Relaxed point defects in V3P2O8 (R-3m)

Each is one defect in a periodic cell, named by the atoms that it adds and removes. Nearby atoms may have rearranged, and its site needn't be the most stable one. Unless it was free, the lattice is the bulk crystal's, which may come from another functional.

One V vacancy (O64P16V23, net moment 1.8 μB), relaxed in r2SCAN+U:
103
Lattice="-5.855 -3.36 -9.0141 -5.8726 3.3906 -18.0282 5.8897 -3.4004 -9.0217" pbc="T T T"
V -5.83 -1.727 -31.57
O -4.198 -2.424 -30.388
P -2.924 -1.684 -29.944
O -2.926 -1.703 -28.351
O -5.869 -1.444 -28.215
V -7.277 -2.533 -27.061
V -4.42 -2.536 -27.069
V -2.898 -0.037 -27.042
O -2.887 -3.541 -25.898
O -1.287 -0.809 -25.874
O -7.147 -0.739 -25.916
O -4.609 -0.725 -25.907
P -2.938 -5.023 -25.439
P -5.883 0.006 -25.447
P -0.023 -0.021 -25.422
P -5.842 -3.365 -24.152
O -5.877 -0.009 -23.862
O -2.903 -5.06 -23.844
O -0.002 -0.077 -23.821
O -1.239 -2.677 -23.694
O -4.567 -2.642 -23.693
O -2.929 0.22 -23.716
O -8.803 0.254 -23.71
V -7.38 -0.826 -22.56
V -1.425 -5.883 -22.537
V -2.881 -3.423 -22.518
V -1.494 -0.873 -22.546
V -10.238 -0.795 -22.541
V -4.373 -0.812 -22.539
V -5.865 1.65 -22.533
O -1.233 -4.115 -21.367
O -5.861 -1.895 -21.383
O 0.024 -1.903 -21.414
O -1.662 0.936 -21.38
O -7.554 0.969 -21.384
O -4.2 0.954 -21.362
O -8.787 -1.662 -21.236
O -2.924 -1.712 -21.216
P -5.849 -3.361 -20.924
P 0.033 -3.362 -20.889
P -2.922 1.687 -20.913
P -8.737 -1.674 -19.64
P -2.908 -1.711 -19.631
O -0.013 -3.312 -19.334
O -2.912 1.667 -19.318
O -2.92 -3.177 -19.163
O -4.178 -0.973 -19.17
O -1.621 -0.983 -19.172
O 1.716 -0.992 -19.187
O -7.48 -0.889 -19.18
O -5.913 1.861 -19.203
V -1.368 -4.272 -18.029
V -4.408 -4.189 -18.018
V 0.1 -1.751 -18.038
V -5.842 -1.716 -18.009
V -7.32 0.885 -18.028
V -4.437 0.853 -18.035
O -4.17 -2.423 -16.863
O -1.617 -2.424 -16.876
O -2.903 -0.222 -16.889
O -4.641 2.638 -16.874
O -0.073 -5.332 -16.812
O 1.622 -2.315 -16.848
O -5.866 -0.005 -16.727
O 0.002 -0.026 -16.736
P -2.89 -1.689 -16.415
P -5.852 0.006 -15.134
O -2.918 -1.699 -14.828
O 1.7 -4.351 -14.694
O -1.647 -4.332 -14.676
O -5.855 -1.467 -14.69
O 0.005 -1.471 -14.682
O -4.572 0.728 -14.68
O -1.266 0.719 -14.689
V 1.446 -2.556 -13.552
V -4.436 -2.532 -13.508
V -1.44 -2.514 -13.524
V -2.919 -0.035 -13.497
O -2.911 -3.603 -12.373
O 2.934 -3.606 -12.37
O -4.601 -0.713 -12.355
O -1.26 -0.741 -12.366
O 1.272 -0.747 -12.36
O 0.004 -3.387 -12.222
P -0.001 -3.359 -10.635
O -0.006 -0.021 -10.312
O -4.563 -2.74 -10.238
O 4.623 -2.711 -10.176
O -1.273 -2.624 -10.174
O 1.277 -2.637 -10.161
O -2.803 0.239 -10.203
V -2.999 -3.331 -9.02
V -1.551 -0.801 -9.013
O -0.024 -1.907 -7.878
O -1.702 0.981 -7.864
O -2.848 -1.68 -7.715
O 2.918 -1.699 -7.731
P -2.911 -1.663 -6.16
P 2.94 -1.697 -6.137
O 1.659 -0.981 -5.67
O -1.643 -0.941 -5.637
O -0.048 -0.051 -3.229
P 0.011 -0.041 -1.628
